Relaxed structures from a DFT study of the aqueous equilibrium [WO3(OH)]⁻ ⇌ [WO4]²⁻ + H⁺

They can include metastable forms and fragments. Learned potentials proposed many of the starting structures.

A dissolved species (4 O and 1 W atoms, charge -2, singlet), relaxed in B3LYP-D4 in a continuum of water:
5
pbc="F F F"
W 0 0 0
O 0.197 1.663 0.646
O -0.98 0.055 -1.503
O 1.614 -0.698 -0.363
O -0.832 -1.02 1.221

A dissolved species with 12 outer waters (24 H, 16 O and 1 W atoms, charge -2, singlet), relaxed in B3LYP-D4 in a continuum of water:
41
pbc="F F F"
W -0.387 1.256 0.182
O -0.119 3.011 -0.042
O -1.493 0.649 -1.087
O 1.19 0.389 0.078
O -1.123 0.961 1.79
O -1.081 -1.959 -1.832
H -1.311 -1.041 -1.545
H -0.092 -1.939 -1.856
O -0.681 -1.621 2.691
H -0.946 -0.717 2.402
H 0.298 -1.603 2.585
O -0.434 2.367 4.009
H -0.67 1.804 3.228
H 0.395 1.995 4.344
O -1.964 4.634 -1.269
H -1.306 4.049 -0.821
H -2.128 5.344 -0.631
O 1.667 -1.738 -1.623
H 1.557 -0.947 -1.043
H 1.804 -2.478 -0.994
O 0.042 4.566 2.28
H -0.093 3.871 2.96
H 0.002 4.064 1.436
O 1.669 -3.707 0.377
H 1.985 -4.622 0.421
H 0.679 -3.743 0.466
O 2.034 -1.436 1.993
H 1.784 -0.755 1.326
H 2.051 -2.274 1.482
O -1.741 -1.627 -4.479
H -2.652 -1.928 -4.618
H -1.542 -1.842 -3.533
O -1.026 -3.403 0.586
H -1.145 -2.881 -0.24
H -0.996 -2.738 1.316
O 3.651 1.575 0.035
H 2.758 1.154 0.05
H 4.244 0.893 0.385
O -1.623 1.15 -3.818
H -1.689 0.229 -4.148
H -1.567 1.039 -2.842

A dissolved species with 12 outer waters (24 H, 16 O and 1 W atoms, charge -2, singlet), relaxed in B3LYP-D4 in a continuum of water:
41
pbc="F F F"
W -0.077 0.433 -1.188
O 0.716 2.039 -1.154
O -1.08 0.28 -2.67
O 1.171 -0.857 -1.17
O -1.126 0.265 0.255
O 3.11 2.384 0.209
H 2.98 3.269 0.614
H 2.29 2.245 -0.322
O -2.89 2.202 -3.421
H -3.719 1.711 -3.522
H -2.234 1.518 -3.141
O 0.121 -3.059 2.433
H 0.167 -4.011 2.257
H -0.707 -2.752 1.972
O 0.617 -3.501 -1.479
H 0.833 -2.539 -1.376
H 1.004 -3.923 -0.696
O 2.22 -1.702 1.247
H 1.866 -1.413 0.374
H 1.477 -2.199 1.666
O -0.251 1.495 2.574
H -0.616 1.005 1.801
H 0.706 1.249 2.573
O 2.422 0.795 2.398
H 2.369 -0.122 2.031
H 2.712 1.347 1.633
O -0.086 3.738 0.921
H 0.15 3.217 0.119
H -0.187 3.036 1.608
O 2.368 4.832 1.397
H 1.438 4.501 1.293
H 2.534 4.82 2.351
O -2.145 -3.554 -1.198
H -2.478 -2.882 -1.839
H -1.168 -3.57 -1.335
O -2.086 -2.126 1.165
H -2.162 -2.661 0.337
H -1.769 -1.245 0.849
O -3.062 -1.56 -2.895
H -2.333 -0.889 -2.842
H -3.095 -1.817 -3.829

A dissolved species with 12 outer waters (24 H, 16 O and 1 W atoms, charge -2, singlet), relaxed in B3LYP-D4 in a continuum of water:
41
pbc="F F F"
W 0.178 -2.02 0.134
O 0.032 -0.478 1.073
O -0.772 -1.879 -1.382
O 1.889 -2.331 -0.254
O -0.469 -3.367 1.12
O 3.451 -0.106 -0.695
H 2.861 0.468 -1.239
H 2.927 -0.932 -0.563
O -3.048 -0.298 -1.124
H -3.012 -0.055 -0.174
H -2.279 -0.906 -1.235
O 0.455 -3.255 3.778
H 0.145 -3.377 2.853
H 0.462 -2.278 3.88
O 0.43 -0.423 3.77
H 0.295 -0.399 2.789
H -0.405 -0.099 4.14
O 0.11 2.048 0.106
H 0.077 1.127 0.472
H -0.797 2.23 -0.182
O -2.222 1.648 -2.838
H -1.839 2.379 -2.33
H -2.57 1.015 -2.156
O -2.983 -2.668 2.217
H -2.954 -1.697 2.102
H -2.124 -2.967 1.844
O 1.682 1.509 -2.082
H 1.096 0.897 -2.599
H 1.122 1.773 -1.31
O -2.591 0.087 1.613
H -1.617 -0.038 1.488
H -2.69 0.888 2.148
O -0.1 -0.106 -3.387
H -0.845 0.533 -3.307
H -0.304 -0.785 -2.7
O 2.263 3.713 -3.61
H 1.417 4.04 -3.949
H 2.025 2.924 -3.063
O 3.253 1.045 1.797
H 4.092 1.502 1.957
H 3.356 0.642 0.899

A dissolved species with 12 outer waters (24 H, 16 O and 1 W atoms, charge -2, singlet), relaxed in B3LYP-D4 in a continuum of water:
41
pbc="F F F"
W 0.961 -0.577 -0.86
O 0.94 0.818 0.288
O 0.342 -0.058 -2.465
O 2.643 -1.18 -1.024
O -0.071 -1.874 -0.211
O -3.122 0.564 -0.404
H -4.006 0.901 -0.195
H -2.57 0.769 0.396
O -1.428 3.976 1.418
H -2.271 4.331 1.099
H -0.892 3.81 0.598
O 0.033 -2.05 2.558
H 0.648 -1.312 2.762
H -0.031 -2.034 1.573
O 0.085 3.257 -0.733
H 0.487 2.444 -0.347
H -0.574 2.885 -1.367
O 4.615 0.742 -1.241
H 4.99 0.786 -0.35
H 3.905 0.059 -1.171
O -1.662 1.853 -2.393
H -2.257 1.446 -1.721
H -0.958 1.174 -2.511
O 1.872 0.078 2.732
H 1.553 0.472 1.88
H 1.906 0.805 3.371
O -1.463 1.178 1.677
H -0.606 1.006 1.223
H -1.523 2.159 1.694
O -1.421 -1.719 -3.688
H -1.337 -1.568 -4.641
H -0.775 -1.091 -3.273
O 3.855 -1.54 1.503
H 3.264 -0.976 2.042
H 3.469 -1.472 0.602
O -2.464 -1.589 3.595
H -1.56 -1.757 3.227
H -2.666 -2.379 4.116
O -0.473 -4.199 -2.9
H -0.82 -3.332 -3.221
H -0.618 -4.809 -3.637

A dissolved species with 12 outer waters (24 H, 16 O and 1 W atoms, charge -2, singlet), relaxed in B3LYP-D4 in a continuum of water:
41
pbc="F F F"
W 0.963 -0.21 0.528
O 0.471 1.477 0.942
O 0.518 -0.547 -1.185
O 2.736 -0.372 0.707
O 0.137 -1.362 1.605
O 4.021 -1.427 2.873
H 4.902 -1.023 2.868
H 3.567 -1.036 2.086
O 1.816 1.426 -2.737
H 1.348 0.675 -2.311
H 2.573 1.586 -2.126
O 1.957 -2.292 -2.742
H 2.474 -1.705 -3.314
H 1.437 -1.677 -2.172
O 3.819 1.757 -0.786
H 3.573 0.942 -0.294
H 3.399 2.465 -0.246
O -2.066 -0.263 -2.038
H -2.531 0.078 -1.237
H -1.119 -0.313 -1.763
O -1.955 2.257 1.815
H -1.042 2.007 1.516
H -2.089 3.158 1.484
O -0.172 2.989 -1.41
H -0.058 2.505 -0.566
H 0.501 2.566 -1.986
O -2.452 -2.117 1.18
H -2.468 -2.491 0.267
H -1.505 -1.88 1.348
O -2.507 -2.907 -1.481
H -3.39 -3.173 -1.777
H -2.4 -1.97 -1.79
O -3.376 0.388 0.325
H -3.103 -0.47 0.724
H -2.902 1.074 0.852
O -3.503 -3.834 3.042
H -4.39 -3.492 3.226
H -3.129 -3.212 2.37
O 2.353 3.468 0.885
H 1.944 4.178 0.368
H 1.649 2.776 0.951

A dissolved species with 12 outer waters (24 H, 16 O and 1 W atoms, charge -2, singlet), relaxed in B3LYP-D4 in a continuum of water:
41
pbc="F F F"
W 0.26 0.786 -0.745
O 1.145 2.312 -0.423
O -0.795 0.996 -2.173
O 1.427 -0.535 -1.068
O -0.752 0.358 0.685
O 1.869 -2.465 0.887
H 1.183 -2.208 1.551
H 1.78 -1.772 0.191
O -0.195 -1.628 2.528
H -0.397 -0.877 1.921
H -0.888 -2.294 2.312
O 0.428 -2.71 -2.508
H 0.481 -3.433 -1.843
H 0.824 -1.936 -2.043
O -2.037 -1.457 -2.707
H -1.677 -0.545 -2.62
H -1.223 -2.014 -2.673
O -1.601 2.079 2.601
H -1.419 1.652 3.451
H -1.33 1.412 1.92
O -2.169 -3.394 1.615
H -2.477 -2.709 0.964
H -2.915 -3.517 2.22
O 1.951 4.012 -2.384
H 1.708 3.395 -1.647
H 2.862 3.774 -2.615
O 0.694 -4.549 -0.415
H 1.166 -3.85 0.111
H 1.362 -5.229 -0.588
O 0.465 3.792 1.8
H -0.282 3.257 2.157
H 0.729 3.302 0.985
O 2.566 3.444 3.528
H 2.593 4.236 4.084
H 1.801 3.593 2.916
O 0.042 2.824 -4.112
H -0.293 2.154 -3.474
H 0.737 3.291 -3.599
O -2.842 -1.353 -0.044
H -2.157 -0.711 0.254
H -2.63 -1.481 -1
